Relaxed surfaces of TcNiSi2 (P21)

Miller indices refer to the conventional cell with roughly a = 4.6 Å, b = 4.6 Å, c = 4.6 Å, beta = 90.2°. A slab's termination, or an adsorbate's site, needn't be the most stable one. Unless it was free, the lattice is the bulk crystal's, which may come from another functional.

A (100) slab (6 Ni, 12 Si and 6 Tc atoms), relaxed in r2SCAN:
24
Lattice="4.5956 0 0 0 4.6483 0 0 0 27.057" pbc="T T F"
Si 0.749 0.72 7.376
Ni 1.651 2.948 7.535
Si 3.917 2.863 7.955
Tc 3.008 0.635 8.266
Tc 0.584 4.219 9.593
Si 1.559 1.959 9.673
Si 2.959 4.337 10.547
Ni 3.955 1.924 10.584
Ni 1.659 2.852 11.829
Si 0.721 0.478 11.888
Si 3.873 2.84 12.738
Tc 2.941 0.639 12.873
Tc 0.643 4.158 14.184
Si 1.576 1.956 14.319
Ni 3.956 1.945 15.228
Si 3.019 4.319 15.169
Si 0.661 0.459 16.511
Ni 1.657 2.873 16.473
Si 3.857 2.838 17.384
Tc 2.882 0.578 17.464
Tc 0.71 4.162 18.791
Si 1.619 1.934 19.102
Ni 3.948 1.849 19.522
Si 3.047 4.077 19.681

A (101) slab (8 Ni, 16 Si and 8 Tc atoms), relaxed in r2SCAN:
32
Lattice="4.5956 0 0 0 6.5301 0 0 0 27.0969" pbc="T T F"
Si 1.734 0.63 7.399
Si 0.695 4.817 7.882
Ni 4.008 0.169 8.046
Tc 2.951 4.182 8.549
Tc 0.652 2.461 8.702
Si 3.003 1.861 9.394
Ni 1.624 6.434 9.578
Si 3.83 5.726 10.096
Si 1.554 4.046 10.483
Si 0.702 1.536 11.008
Ni 3.904 3.41 11.122
Tc 2.925 0.895 11.832
Tc 0.638 5.714 12.001
Ni 1.659 3.195 12.687
Si 3.012 5.129 12.811
Si 3.878 2.536 13.294
Si 1.58 0.816 13.803
Si 0.714 4.753 14.286
Ni 3.957 0.157 14.41
Tc 2.936 4.168 15.096
Tc 0.627 2.457 15.265
Ni 1.606 6.472 15.975
Si 3 1.815 16.089
Si 3.852 5.835 16.614
Si 1.532 4.156 17.001
Ni 3.922 3.448 17.519
Si 0.705 1.49 17.702
Tc 2.95 0.891 18.395
Tc 0.653 5.7 18.548
Ni 1.71 3.183 19.051
Si 2.993 5.064 19.215
Si 4.031 2.722 19.698

A (010) slab (6 Ni, 12 Si and 6 Tc atoms), relaxed in r2SCAN with the first 8 atoms held:
24
Lattice="4.6239 0 0 -0.0373 4.6481 0 0 0 26.9449" pbc="T T F"
Tc 0.638 0.552 11.816
Si 2.92 4.245 11.899
Ni 2.924 1.85 12.832
Si 0.757 2.748 12.756
Tc 3.948 4.097 14.113
Si 1.666 0.403 14.197
Si 3.83 1.9 15.054
Ni 1.662 2.798 15.129
Si 2.776 4.451 7.305
Tc 0.542 0.555 7.374
Si 0.798 2.838 8.077
Ni 2.877 1.91 8.392
Tc 3.903 4.147 9.5
Si 1.635 0.433 9.605
Si 3.86 1.942 10.477
Ni 1.643 2.841 10.523
Tc 0.652 0.617 16.434
Si 2.937 4.266 16.479
Si 0.697 2.862 17.306
Ni 2.916 1.847 17.355
Tc 3.844 4.215 18.717
Si 1.54 0.5 18.984
Ni 1.633 2.795 19.379
Si 3.995 1.922 19.464

A (201) slab (10 Ni, 20 Si and 10 Tc atoms), relaxed in r2SCAN:
40
Lattice="4.5956 0 0 0 10.3497 0 0 0 25.3854" pbc="T T F"
Si 0.714 9.61 7.587
Si 1.809 5.341 8.281
Tc 3.005 9.097 8.285
Ni 1.628 1.113 8.554
Si 3.886 0.865 8.931
Tc 0.661 7.501 8.934
Ni 4.081 5.094 9.002
Si 0.695 3.148 9.192
Si 3.011 7.157 9.757
Si 1.562 9.596 10.131
Tc 2.922 2.909 10.233
Ni 1.609 5.369 10.557
Tc 0.588 1.363 10.971
Ni 3.933 9.257 10.953
Si 3.837 4.903 11.241
Si 0.679 7.387 11.362
Si 2.965 1.056 11.911
Si 1.541 3.473 12.111
Tc 2.914 7.055 12.302
Ni 1.622 9.53 12.471
Ni 3.92 3.04 12.914
Tc 0.616 5.514 13.083
Si 3.839 9.097 13.274
Si 0.667 1.164 13.474
Si 2.977 5.182 14.023
Si 1.539 7.666 14.145
Tc 2.886 0.856 14.414
Ni 1.636 3.313 14.432
Ni 3.907 7.2 14.828
Tc 0.624 9.66 15.153
Si 3.86 2.974 15.255
Si 0.713 5.413 15.629
Si 2.993 9.421 16.193
Ni 1.784 7.476 16.383
Si 1.588 1.355 16.454
Tc 2.959 5.069 16.452
Ni 3.926 1.107 16.832
Tc 0.707 3.472 17.1
Si 4.107 7.228 17.104
Si 3.012 2.959 17.798
